Relaxed structures from a DFT study of interstitial H in amorphous In-Ga oxide (In:Ga = 1:2)

They can include metastable forms and reference structures, such as a clean host or a free molecule. Learned potentials proposed many of the starting structures, and made any amorphous part.

A periodic cell (Ga48HIn24O108, charge +1), relaxed in r2SCAN:
181
Lattice="13.1812 0 0 0 13.1812 0 0 0 13.1812" pbc="T T T"
O 5.868 10.766 0.008
O 8.035 8.611 0.184
In 1.258 8.67 0.195
In 3.699 10.849 0.214
Ga 8.198 0.596 0.289
O 2.836 4.506 0.449
O 1.533 1.897 0.544
O 7.845 5.295 0.663
O 5.221 7.307 0.948
Ga 9.697 8.743 0.894
In 11.884 6.501 1.018
O 8.509 12.107 0.975
Ga 4.808 0.606 1.055
O 8.691 2.184 1.091
In 6.928 3.426 1.094
O 3.247 12.755 1.092
O 1.648 10.541 1.407
Ga 10.473 11.834 1.428
In 7.226 7.115 1.54
Ga 6.849 11.369 1.476
O 4.705 2.353 1.685
Ga 0.73 12.123 1.659
In 10.702 2.218 1.919
O 9.4 7.271 1.976
O 12.272 11.338 2.022
O 2.136 8.028 2.094
O 10.056 10.08 2.137
Ga 2.377 4.819 2.196
Ga 1.207 2.028 2.339
O 12.464 8.057 2.263
O 4.167 10.06 2.26
O 5.69 12.595 2.328
O 12.696 2.837 2.431
O 10.444 0.183 2.501
O 11.071 5.127 2.54
O 0.633 5.599 2.478
O 7.205 9.995 2.568
In 4.282 7.765 2.776
O 1.052 0.278 2.937
Ga 12.079 9.774 2.978
O 6.674 3.543 3.127
Ga 2.351 9.915 3.113
O 2.332 3.222 3.188
Ga 12.606 4.451 3.344
O 3.459 5.813 3.281
Ga 0.803 7.497 3.274
Ga 9.904 6.272 3.432
O 6.244 7.324 3.398
Ga 4.643 11.451 3.406
Ga 8.678 10.155 3.582
In 4.784 2.704 3.695
O 0.632 9.482 3.901
O 10.176 2.435 4.007
O 2.877 11.605 4.033
Ga 9.574 0.33 4.16
O 7.91 1.122 4.224
O 8.337 5.68 4.167
O 3.372 8.858 4.369
In 8.245 3.457 4.455
O 8.752 8.571 4.548
O 8.816 11.716 4.545
O 11.216 10.016 4.569
Ga 1.718 12.916 4.616
Ga 7.454 7.236 4.723
O 10.912 6.979 4.77
O 5.847 11.436 4.792
O 5.074 0.916 4.864
O 1.188 6.739 4.93
Ga 6.719 13.135 4.918
O 12.426 4.304 5.158
O 4.568 3.968 5.281
In 2.984 5.37 5.267
O 0.326 12.142 5.505
O 12.71 1.659 5.636
Ga 11.245 2.838 5.583
Ga 10.431 8.649 5.58
O 2.41 1.076 5.685
H 0.697 7.051 5.71
O 10.358 0.24 5.878
O 9.837 4.202 5.95
In 13.025 10.124 5.891
Ga 3.154 8.695 6.149
Ga 12.158 13.112 6.335
O 7.347 3.316 6.369
In 11.416 5.76 6.366
O 3.774 6.94 6.41
Ga 4.056 0.79 6.489
O 6.894 7.524 6.485
O 12.026 8.433 6.571
O 1.997 4.31 6.721
In 9.318 11.687 6.727
O 7.251 12.692 6.728
In 1.084 2.421 6.814
Ga 5.571 3.607 6.772
O 1.634 9.455 6.825
In 5.641 11.055 6.809
O 9.386 9.552 6.916
O 11.572 11.334 7.147
O 4.501 9.373 7.249
Ga 5.374 6.803 7.321
Ga 8.939 3.384 7.444
O 5.068 1.99 7.461
O 4.346 12.476 7.526
O 10.873 2.752 7.586
Ga 7.972 8.67 7.65
O 13.083 6.318 7.664
O 5.242 5.027 7.87
O 10.429 6.866 7.877
O 12.263 0.576 8.094
O 7.118 10.269 8.115
O 8.75 1.656 8.201
Ga 1.18 5.121 8.195
In 6.778 0.999 8.278
Ga 12.113 7.829 8.347
O 2.026 1.518 8.473
O 0.213 3.55 8.499
Ga 10.452 0.984 8.602
Ga 1.459 9.871 8.666
O 8.49 4.585 8.78
O 12.834 9.571 8.892
O 1.798 11.676 8.892
O 8.104 7.548 9.042
Ga 11.579 11.04 9.012
O 9.905 12.352 8.973
Ga 11.711 3.43 9.099
O 5.261 7.389 9.086
Ga 4.302 8.971 9.12
Ga 9.494 6.114 9.287
In 0.64 0.152 9.382
O 2.244 5.591 9.559
O 2.59 8.821 9.558
Ga 6.735 11.096 9.74
In 3.675 12.145 9.685
O 6.581 2.489 9.818
O 10.967 4.913 9.812
In 4.34 5.299 9.831
O 4.988 10.508 9.899
O 6.612 12.885 9.894
O 4.173 0.932 9.985
Ga 2.793 2.118 10.062
O 11.088 1.986 10.174
O 11.902 7.521 10.235
Ga 7.503 3.957 10.253
Ga 6.979 7.029 10.402
O 10.621 10.125 10.383
O 12.413 12.145 10.382
O 6.32 5.326 10.562
O 3.378 3.6 11.002
O 1.376 1.259 11.098
O 8.761 6.374 11.066
O 7.883 10.59 11.072
In 9.578 11.856 11.095
In 5.748 1.332 11.307
In 12.142 5.767 11.271
Ga 11.644 8.944 11.364
O 0.273 4.169 11.505
O 6.036 8.218 11.498
O 8.778 3.587 11.622
O 3.788 6.303 11.61
Ga 9.995 2.189 11.672
O 2.991 11.987 11.713
O 9.018 0.615 11.788
In 1.993 5.331 11.777
O 13.137 9.798 12.123
Ga 12.652 11.586 12.128
Ga 6.955 9.599 12.306
In 0.04 2.33 12.395
Ga 9.079 5.259 12.489
Ga 4.502 7.668 12.5
O 3.925 1.4 12.584
O 5.818 3.324 12.553
Ga 2.34 0.311 12.666
O 0.432 6.737 12.745
O 3.208 8.953 12.678
O 10.893 11.716 12.79
O 10.88 5.285 12.86
O 11.272 2.162 13.03
Ga 4.016 3.221 12.974
O 11.007 8.202 12.951
O 6.396 0.55 13.147
O 0.504 12.75 13.106

A periodic cell (Ga48HIn24O108, charge +1), relaxed in HSE06:
181
Lattice="13.1812 0 0 0 13.1812 0 0 0 13.1812" pbc="T T T"
O 8.06 8.598 0.143
Ga 8.151 0.583 0.242
In 1.282 8.714 0.176
In 3.71 10.886 0.243
O 2.792 4.525 0.387
O 1.443 1.912 0.597
O 7.823 5.317 0.646
O 5.212 7.331 0.931
Ga 9.708 8.758 0.889
O 8.486 12.108 0.941
O 8.639 2.17 1.044
In 11.967 6.506 1.021
Ga 4.825 0.65 1.125
In 6.904 3.447 1.118
O 3.275 12.799 1.115
O 1.646 10.579 1.423
Ga 6.836 11.347 1.446
Ga 10.449 11.873 1.434
In 7.215 7.145 1.519
Ga 0.715 12.148 1.682
In 10.595 2.219 1.89
O 5.05 2.268 1.94
O 9.339 7.346 2.002
Ga 2.293 4.865 2.118
O 2.102 8.064 2.074
O 10.05 10.117 2.13
O 12.248 11.398 2.053
O 0.548 5.705 2.325
O 12.405 8.11 2.284
O 4.156 10.056 2.262
Ga 1.035 2.051 2.368
O 12.508 2.831 2.396
O 5.696 12.524 2.351
O 10.355 0.217 2.515
O 7.235 9.965 2.508
O 11.098 5.219 2.582
In 4.26 7.758 2.76
O 1.047 0.298 2.972
Ga 12.055 9.824 2.995
Ga 2.344 9.926 3.108
O 1.788 3.473 3.235
O 6.994 3.669 3.155
O 3.442 5.794 3.191
Ga 12.685 4.455 3.303
Ga 0.765 7.546 3.258
Ga 9.986 6.427 3.428
O 6.232 7.32 3.377
Ga 4.659 11.407 3.451
Ga 8.667 10.191 3.554
In 5.607 2.32 3.903
O 0.613 9.514 3.904
O 2.886 11.6 4.043
O 10.114 2.438 4.088
Ga 9.495 0.459 4.175
O 7.735 1.047 4.215
O 8.447 5.873 4.258
O 3.347 8.844 4.345
In 8.446 3.792 4.542
O 8.684 11.762 4.537
O 8.752 8.661 4.571
O 11.197 10.091 4.59
Ga 1.742 12.914 4.635
Ga 7.436 7.361 4.705
O 1.218 6.697 4.841
O 10.967 7.097 4.791
O 5.864 11.171 4.83
O 5.179 0.581 4.955
Ga 6.887 12.787 4.954
O 12.412 4.34 5.117
In 3.106 5.17 5.131
O 4.689 3.732 5.185
O 0.34 12.158 5.535
Ga 11.289 2.873 5.595
H 0.737 6.941 5.645
Ga 10.421 8.728 5.617
O 2.467 1.029 5.736
O 12.729 1.673 5.654
O 10.35 0.194 5.839
In 13.033 10.145 5.892
O 9.912 4.283 6.039
Ga 3.092 8.589 6.107
O 7.407 3.364 6.333
In 11.463 5.831 6.336
O 3.776 6.839 6.276
Ga 12.153 13.125 6.335
Ga 4.125 0.707 6.506
O 6.856 7.558 6.466
O 11.987 8.527 6.626
O 2.056 4.292 6.659
In 1.139 2.417 6.786
Ga 5.614 3.577 6.765
O 1.624 9.437 6.82
In 5.568 10.942 6.847
In 9.357 11.681 6.75
O 7.307 12.531 6.809
O 9.337 9.57 6.957
O 4.423 9.263 7.241
O 11.559 11.35 7.17
Ga 5.333 6.802 7.263
O 5.169 1.926 7.435
Ga 8.95 3.342 7.465
O 10.85 2.697 7.565
O 13.14 6.39 7.583
O 4.371 12.421 7.591
Ga 7.936 8.645 7.664
O 5.226 5.011 7.81
O 10.473 6.856 7.898
O 12.263 0.559 8.103
Ga 1.203 5.151 8.097
O 8.745 1.6 8.173
O 6.989 10.146 8.178
In 6.807 0.909 8.311
O 0.175 3.615 8.368
Ga 12.131 7.848 8.359
O 1.968 1.552 8.506
Ga 10.457 0.959 8.619
Ga 1.46 9.878 8.661
O 8.497 4.526 8.803
O 12.841 9.593 8.919
O 1.814 11.678 8.935
Ga 11.712 3.423 9.05
O 5.198 7.341 9.046
O 8.078 7.463 9.003
Ga 11.585 11.048 9.038
O 9.912 12.344 9.014
Ga 4.25 8.926 9.119
Ga 9.492 6.073 9.256
In 0.64 0.147 9.395
O 2.236 5.588 9.5
O 2.541 8.791 9.563
In 3.684 12.141 9.74
O 10.981 4.9 9.784
In 4.325 5.359 9.768
Ga 6.672 11.041 9.762
O 6.633 2.404 9.872
O 4.923 10.456 9.921
O 6.498 12.825 9.905
O 4.115 0.947 10.043
O 11.073 2.003 10.146
Ga 2.743 2.131 10.077
O 11.945 7.525 10.243
Ga 7.49 3.919 10.272
Ga 7.005 6.978 10.412
O 10.641 10.13 10.417
O 12.426 12.155 10.397
O 6.299 5.293 10.518
O 3.37 3.642 10.934
O 8.766 6.344 11.048
O 1.349 1.292 11.128
O 7.869 10.584 11.063
In 9.57 11.833 11.114
In 5.695 1.317 11.332
In 12.098 5.767 11.265
Ga 11.672 8.942 11.379
O 0.266 4.205 11.492
O 6.05 8.183 11.472
Ga 9.982 2.178 11.65
O 8.786 3.591 11.625
O 3.779 6.316 11.586
In 1.948 5.427 11.713
O 9.004 0.603 11.762
O 3.03 12.055 11.766
O 13.136 9.826 12.149
Ga 12.649 11.611 12.147
Ga 6.958 9.571 12.29
In 0.018 2.382 12.407
Ga 9.081 5.26 12.499
Ga 4.496 7.685 12.483
O 5.811 3.354 12.57
Ga 2.341 0.365 12.726
O 3.893 1.522 12.697
O 0.451 6.79 12.691
O 3.224 8.992 12.675
Ga 3.996 3.369 12.771
O 10.89 11.754 12.801
O 10.881 5.327 12.877
O 11.248 2.171 13.002
O 11.024 8.207 12.962
O 6.348 0.503 13.124
O 0.52 12.749 13.125
O 5.863 10.726 13.171

A periodic cell (Ga48In24O108), relaxed in r2SCAN:
180
Lattice="13.1812 0 0 0 13.1812 0 0 0 13.1812" pbc="T T T"
O 5.894 10.752 0.036
O 8.055 8.603 0.207
In 1.279 8.687 0.196
In 3.726 10.851 0.224
Ga 8.218 0.581 0.273
O 2.88 4.487 0.445
O 1.591 1.901 0.507
O 7.866 5.292 0.658
Ga 9.705 8.721 0.946
O 8.524 12.08 0.939
Ga 4.847 0.601 1.042
In 11.913 6.503 1.036
O 5.266 7.327 0.972
O 8.694 2.17 1.076
In 6.946 3.425 1.096
O 3.285 12.756 1.093
O 1.683 10.55 1.404
Ga 10.486 11.802 1.421
Ga 6.881 11.354 1.501
In 7.261 7.094 1.588
O 4.715 2.342 1.675
Ga 0.732 12.109 1.655
In 10.725 2.178 1.877
O 9.419 7.259 2.034
O 12.289 11.31 2.022
O 2.186 8.042 2.079
Ga 2.408 4.818 2.178
O 10.079 10.069 2.167
Ga 1.256 2.015 2.297
O 12.742 2.808 2.339
O 12.53 8.054 2.267
O 4.192 10.074 2.279
O 5.726 12.602 2.331
O 0.652 5.56 2.379
O 10.449 0.145 2.467
O 11.088 5.119 2.528
O 7.251 9.998 2.605
In 4.31 7.774 2.79
O 1.075 0.277 2.912
Ga 12.103 9.754 3.002
O 6.632 3.549 3.127
Ga 2.372 9.93 3.122
O 2.368 3.207 3.165
Ga 12.637 4.403 3.255
O 3.5 5.805 3.255
Ga 0.881 7.475 3.255
O 6.258 7.348 3.43
Ga 4.658 11.478 3.409
Ga 9.929 6.213 3.492
Ga 8.722 10.153 3.631
In 4.718 2.735 3.69
O 10.246 2.358 3.922
O 0.66 9.521 3.901
O 2.896 11.627 4.041
Ga 9.617 0.376 4.147
O 7.919 1.122 4.203
O 8.317 5.681 4.154
O 3.369 8.853 4.379
In 8.178 3.372 4.46
O 8.767 8.573 4.608
O 11.232 9.975 4.598
O 8.853 11.736 4.553
Ga 1.726 12.938 4.603
O 10.948 6.983 4.777
Ga 7.474 7.231 4.751
O 5.857 11.461 4.797
O 5.062 0.948 4.876
O 1.149 6.701 4.882
Ga 6.708 13.17 4.922
O 12.444 4.364 5.073
O 4.471 3.977 5.299
In 2.921 5.437 5.252
O 0.307 12.189 5.463
O 12.684 1.741 5.632
Ga 11.22 2.956 5.562
Ga 10.446 8.602 5.644
O 2.387 1.103 5.68
O 9.659 3.98 5.803
O 10.355 0.262 5.891
In 12.547 6.324 5.934
In 13.044 10.16 5.883
Ga 3.14 8.704 6.161
Ga 12.161 13.17 6.31
O 7.234 3.226 6.415
O 3.767 6.956 6.423
Ga 4.022 0.797 6.5
O 6.898 7.54 6.506
O 12.128 8.397 6.559
O 1.908 4.38 6.724
In 9.335 11.713 6.72
O 7.241 12.733 6.722
In 1.054 2.457 6.833
Ga 5.485 3.613 6.785
O 1.661 9.546 6.827
In 5.647 11.068 6.813
O 9.433 9.586 6.943
O 11.611 11.361 7.137
Ga 5.37 6.824 7.34
O 4.512 9.376 7.252
Ga 8.912 3.395 7.402
O 4.978 2.003 7.505
O 4.312 12.463 7.508
O 10.883 2.838 7.575
Ga 8.016 8.685 7.659
O 5.224 5.044 7.886
O 0.018 6.404 7.897
O 10.429 7.087 7.962
O 12.284 0.627 8.069
O 7.151 10.302 8.099
In 6.777 1.064 8.237
O 8.768 1.685 8.21
Ga 1.234 5.113 8.308
Ga 12.06 7.853 8.438
O 2.05 1.538 8.457
Ga 10.478 1.043 8.578
O 0.248 3.556 8.588
O 8.521 4.626 8.742
Ga 1.443 9.895 8.668
O 12.817 9.602 8.879
O 1.777 11.703 8.907
O 8.051 7.569 9.05
Ga 11.58 11.073 9.007
O 9.941 12.383 8.96
Ga 11.695 3.525 9.064
O 5.23 7.39 9.111
Ga 4.305 8.985 9.125
Ga 9.522 6.18 9.245
In 0.638 0.193 9.373
O 2.312 5.607 9.635
O 2.592 8.882 9.577
Ga 6.757 11.128 9.725
In 3.664 12.135 9.682
O 6.583 2.53 9.797
O 10.971 4.975 9.839
In 4.392 5.297 9.873
O 5.012 10.529 9.884
O 6.658 12.922 9.858
O 4.192 0.91 9.984
O 11.108 2.037 10.147
Ga 2.829 2.115 10.051
Ga 7.553 3.979 10.211
O 12.008 7.57 10.335
Ga 7.005 7.04 10.44
O 10.638 10.146 10.399
O 12.414 12.185 10.38
O 6.365 5.331 10.581
O 3.419 3.583 11.005
O 1.401 1.265 11.087
O 8.788 6.406 11.063
O 7.889 10.618 11.074
In 9.594 11.877 11.084
In 5.786 1.334 11.282
In 12.172 5.786 11.293
Ga 11.649 8.983 11.42
O 0.311 4.201 11.549
O 6.059 8.239 11.512
Ga 10.018 2.204 11.641
O 8.802 3.603 11.6
O 3.852 6.29 11.668
O 2.998 11.974 11.718
O 9.039 0.629 11.773
In 2.031 5.359 11.821
O 13.157 9.837 12.145
Ga 12.668 11.619 12.121
Ga 6.995 9.608 12.319
In 0.071 2.345 12.384
Ga 9.098 5.276 12.474
Ga 4.542 7.683 12.528
O 3.966 1.378 12.566
O 5.848 3.309 12.551
Ga 2.37 0.309 12.663
O 3.237 8.96 12.681
O 0.478 6.757 12.768
O 10.911 11.727 12.784
O 10.896 5.303 12.87
O 11.296 2.159 12.998
Ga 4.045 3.198 12.965
O 11.03 8.225 13.002
O 6.419 0.531 13.123
O 0.52 12.768 13.113

A periodic cell (Ga48In24O108), relaxed in HSE06:
180
Lattice="13.1812 0 0 0 13.1812 0 0 0 13.1812" pbc="T T T"
O 5.9 10.743 0.033
O 8.055 8.613 0.212
In 1.307 8.697 0.179
In 3.738 10.859 0.226
Ga 8.207 0.578 0.26
O 2.88 4.49 0.448
O 1.564 1.887 0.52
O 7.878 5.308 0.645
O 8.517 12.087 0.934
Ga 4.843 0.608 1.047
In 11.96 6.512 1.021
O 5.258 7.328 0.969
Ga 9.703 8.711 0.957
O 8.703 2.162 1.061
In 6.988 3.442 1.087
O 3.293 12.754 1.084
O 1.688 10.55 1.409
Ga 10.483 11.793 1.418
Ga 6.88 11.357 1.495
In 7.249 7.102 1.573
O 4.689 2.333 1.699
Ga 0.73 12.102 1.661
In 10.728 2.145 1.872
O 12.287 11.305 2.025
O 9.369 7.282 2.062
O 2.182 8.046 2.068
Ga 2.398 4.811 2.182
O 10.07 10.072 2.164
Ga 1.236 2.011 2.309
O 12.722 2.808 2.341
O 12.514 8.044 2.296
O 4.193 10.076 2.28
O 5.719 12.597 2.321
O 0.648 5.558 2.364
O 10.443 0.134 2.466
O 11.1 5.172 2.514
O 7.245 10.02 2.616
In 4.306 7.765 2.788
O 1.077 0.27 2.923
Ga 12.113 9.753 3.007
O 6.661 3.525 3.108
Ga 2.378 9.933 3.118
O 2.338 3.212 3.162
Ga 12.623 4.413 3.239
Ga 0.886 7.481 3.248
O 3.481 5.809 3.258
O 6.256 7.34 3.414
Ga 4.665 11.476 3.407
Ga 9.927 6.232 3.49
Ga 8.719 10.15 3.629
In 4.756 2.733 3.694
O 10.254 2.352 3.91
O 0.666 9.525 3.899
O 2.902 11.629 4.037
Ga 9.622 0.373 4.149
O 7.93 1.118 4.227
O 8.326 5.68 4.163
O 3.363 8.844 4.365
In 8.186 3.376 4.461
O 8.757 8.579 4.613
O 11.239 9.963 4.598
O 8.872 11.728 4.555
Ga 1.729 12.929 4.615
Ga 7.472 7.229 4.738
O 10.918 6.975 4.81
O 5.848 11.478 4.807
O 5.08 0.961 4.883
O 1.14 6.69 4.864
Ga 6.718 13.173 4.947
O 12.425 4.376 5.053
O 4.467 3.964 5.291
In 2.921 5.435 5.251
O 0.308 12.188 5.478
Ga 11.228 2.955 5.555
O 2.395 1.08 5.708
O 12.697 1.752 5.664
Ga 10.44 8.605 5.651
O 9.662 3.953 5.798
O 10.373 0.248 5.879
In 12.548 6.335 5.916
In 13.036 10.16 5.881
Ga 3.133 8.709 6.148
Ga 12.169 13.176 6.323
O 7.234 3.274 6.395
O 3.761 6.96 6.405
Ga 4.045 0.793 6.5
O 6.883 7.534 6.491
O 12.124 8.402 6.558
O 1.907 4.381 6.717
In 9.36 11.704 6.698
O 7.255 12.714 6.733
In 1.072 2.461 6.845
Ga 5.486 3.613 6.781
O 1.656 9.558 6.814
In 5.645 11.067 6.813
O 9.408 9.587 6.936
O 11.599 11.357 7.144
O 4.499 9.386 7.233
Ga 5.359 6.819 7.33
Ga 8.906 3.382 7.393
O 5.019 1.992 7.499
O 4.333 12.467 7.514
O 10.873 2.822 7.574
Ga 7.996 8.678 7.652
O 5.194 5.043 7.875
O 0.017 6.409 7.872
O 10.43 7.112 7.992
O 12.279 0.608 8.086
O 7.117 10.277 8.104
O 8.76 1.665 8.176
In 6.786 1.038 8.26
Ga 1.225 5.119 8.297
Ga 12.07 7.855 8.439
O 2.027 1.561 8.487
Ga 10.471 1.038 8.584
O 0.228 3.574 8.568
O 8.536 4.603 8.748
Ga 1.442 9.911 8.655
O 12.82 9.609 8.867
O 1.792 11.713 8.918
O 8.029 7.542 9.026
Ga 11.584 11.076 9.016
O 9.948 12.383 8.983
Ga 11.681 3.523 9.051
O 5.211 7.392 9.093
Ga 4.297 8.99 9.101
Ga 9.519 6.171 9.237
In 0.643 0.192 9.379
O 2.301 5.586 9.635
O 2.587 8.889 9.551
Ga 6.746 11.115 9.723
In 3.672 12.139 9.694
O 6.623 2.496 9.831
O 10.984 4.983 9.83
In 4.377 5.311 9.865
O 5 10.525 9.875
O 6.626 12.905 9.86
O 4.177 0.914 9.998
O 11.084 2.047 10.139
Ga 2.818 2.118 10.08
Ga 7.558 3.973 10.216
O 12.044 7.573 10.343
Ga 7.001 7.025 10.429
O 10.657 10.15 10.419
O 12.438 12.174 10.382
O 6.354 5.32 10.552
O 3.425 3.589 11.009
O 8.777 6.396 11.047
O 1.385 1.269 11.1
O 7.888 10.622 11.068
In 9.598 11.868 11.088
In 5.763 1.338 11.29
In 12.179 5.786 11.281
Ga 11.659 8.974 11.433
O 6.073 8.225 11.512
Ga 10.018 2.2 11.647
O 8.815 3.61 11.604
O 0.315 4.216 11.575
O 3.84 6.305 11.655
O 3.018 11.984 11.726
O 9.052 0.62 11.776
In 2.04 5.356 11.823
Ga 12.668 11.614 12.123
O 13.155 9.834 12.165
Ga 7.001 9.604 12.312
In 0.077 2.363 12.394
Ga 9.114 5.286 12.466
Ga 4.546 7.685 12.521
O 3.953 1.395 12.576
O 5.849 3.31 12.587
Ga 2.366 0.307 12.673
O 3.254 8.973 12.681
O 0.496 6.773 12.769
O 10.912 11.733 12.784
O 10.907 5.343 12.859
O 11.305 2.168 12.995
Ga 4.051 3.205 12.988
O 11.031 8.227 13.017
O 6.409 0.54 13.117
O 0.53 12.746 13.119

A periodic cell (Ga48HIn24O108, charge -1), relaxed in r2SCAN:
181
Lattice="13.1812 0 0 0 13.1812 0 0 0 13.1812" pbc="T T T"
O 5.841 10.775 0.011
In 3.66 10.82 0.229
Ga 8.219 0.621 0.267
O 7.952 8.549 0.329
In 1.14 8.675 0.322
O 2.9 4.462 0.431
O 1.577 1.898 0.483
O 7.859 5.254 0.717
Ga 9.654 8.784 0.906
O 8.514 12.117 0.906
In 11.711 6.658 1.042
O 5.236 7.231 1.017
Ga 4.809 0.602 1.055
O 8.68 2.203 1.079
In 6.88 3.388 1.14
O 3.247 12.765 1.06
O 1.676 10.559 1.43
Ga 6.841 11.441 1.441
Ga 10.488 11.847 1.389
Ga 0.758 12.137 1.644
O 4.791 2.332 1.692
In 7.25 7.004 1.671
O 12.682 8.348 1.792
In 10.739 2.228 1.858
O 9.668 7.263 1.985
O 12.284 11.395 2.01
O 10.023 10.138 2.097
Ga 2.545 4.758 2.209
O 2.197 8.028 2.213
Ga 1.277 2.008 2.278
O 12.77 2.822 2.324
O 4.189 10.058 2.256
O 10.436 0.201 2.425
O 5.681 12.616 2.351
O 0.837 5.513 2.477
O 11.161 5.172 2.557
O 7.169 10.12 2.597
In 4.302 7.748 2.837
O 1.094 0.285 2.922
Ga 12.22 9.785 2.913
Ga 2.394 9.909 3.146
O 2.455 3.122 3.155
O 6.607 3.564 3.169
Ga 12.716 4.429 3.229
O 3.649 5.72 3.293
Ga 0.899 7.358 3.352
Ga 4.714 11.393 3.436
Ga 9.971 6.223 3.544
O 6.274 7.45 3.457
Ga 8.681 10.221 3.554
In 4.728 2.665 3.723
H 12.553 7.137 3.833
O 10.261 2.409 3.902
O 0.684 9.576 3.91
O 8.264 5.726 3.956
O 2.941 11.633 4.031
Ga 9.634 0.422 4.116
O 7.928 1.139 4.226
In 8.188 3.399 4.442
O 8.789 8.605 4.446
O 3.495 8.943 4.419
O 11.286 9.917 4.486
O 8.872 11.782 4.504
Ga 1.776 12.93 4.603
Ga 7.515 7.268 4.753
O 5.9 11.417 4.836
O 5.114 0.897 4.909
Ga 6.76 13.12 4.931
O 12.504 4.413 5.05
O 1.473 6.811 5.083
O 10.647 6.817 5.122
In 3.054 5.418 5.327
O 4.45 3.85 5.369
Ga 11.249 3.037 5.547
Ga 10.42 8.632 5.542
O 0.34 12.211 5.473
O 12.708 1.797 5.634
O 2.438 1.076 5.71
O 10.391 0.294 5.844
O 9.66 4.03 5.779
In 12.66 6.442 5.785
In 13.051 10.168 5.859
Ga 3.155 8.622 6.16
Ga 12.189 0.034 6.282
O 7.256 3.287 6.389
O 3.982 6.949 6.402
Ga 4.081 0.741 6.521
O 7.058 7.507 6.526
O 12.078 8.414 6.538
In 9.37 11.747 6.674
O 7.309 12.662 6.737
In 1.1 2.488 6.826
Ga 5.516 3.573 6.833
O 1.944 4.404 6.793
O 1.656 9.48 6.817
O 9.419 9.641 6.8
In 5.751 10.961 6.853
O 11.605 11.394 7.095
O 4.492 9.371 7.289
Ga 8.906 3.407 7.382
Ga 5.544 6.817 7.399
O 5.056 1.941 7.533
O 4.432 12.417 7.537
O 10.871 2.881 7.557
Ga 8.312 8.574 7.793
O 5.274 5.021 7.916
O 12.998 6.35 7.851
O 12.288 0.647 8.054
O 8.773 1.67 8.141
O 10.149 7.474 8.231
O 7.243 10.176 8.18
In 6.817 0.962 8.276
Ga 1.133 5.151 8.309
O 2.076 1.545 8.443
Ga 11.987 7.894 8.414
Ga 10.488 1.074 8.56
O 0.219 3.554 8.592
Ga 1.428 9.899 8.638
O 8.506 4.588 8.776
O 12.793 9.642 8.828
O 1.794 11.713 8.844
Ga 11.663 3.59 9.049
O 7.789 7.376 9.034
Ga 11.578 11.128 8.977
O 9.956 12.421 8.958
Ga 4.266 8.961 9.133
O 5.125 7.338 9.151
In 0.66 0.2 9.34
Ga 9.404 6.186 9.325
O 2.205 5.656 9.649
O 2.558 8.931 9.615
In 3.679 12.079 9.668
O 6.639 2.429 9.83
O 10.946 5.074 9.794
In 4.294 5.338 9.831
Ga 6.783 11.017 9.766
O 5.021 10.477 9.912
O 6.721 12.826 9.903
O 4.209 0.86 9.986
Ga 2.861 2.088 10.034
O 11.078 2.094 10.123
Ga 7.492 3.948 10.232
O 12.082 7.597 10.304
O 10.617 10.186 10.336
O 12.44 12.206 10.354
Ga 6.886 6.979 10.543
O 6.272 5.263 10.614
O 3.417 3.586 10.95
O 1.413 1.268 11.064
O 8.694 6.416 11.131
In 9.548 11.883 11.072
O 7.898 10.527 11.151
In 5.798 1.255 11.297
In 12.137 5.827 11.317
Ga 11.636 9.019 11.351
O 0.266 4.206 11.517
Ga 10.003 2.222 11.627
O 8.788 3.617 11.597
O 5.974 8.207 11.585
O 3.801 6.269 11.68
O 2.993 11.958 11.7
O 9.014 0.655 11.754
In 1.956 5.403 11.856
O 13.116 9.854 12.134
Ga 12.661 11.634 12.1
In 0.07 2.355 12.359
Ga 6.933 9.558 12.391
O 5.877 3.276 12.533
Ga 9.06 5.26 12.509
Ga 2.365 0.308 12.63
O 3.961 1.394 12.557
Ga 4.454 7.641 12.612
O 10.898 11.78 12.746
Ga 4.057 3.234 12.844
O 0.412 6.729 12.775
O 10.838 8.25 12.829
O 3.134 8.898 12.776
O 10.856 5.313 12.881
O 11.288 2.175 12.978
O 0.526 12.773 13.091
O 6.409 0.494 13.152
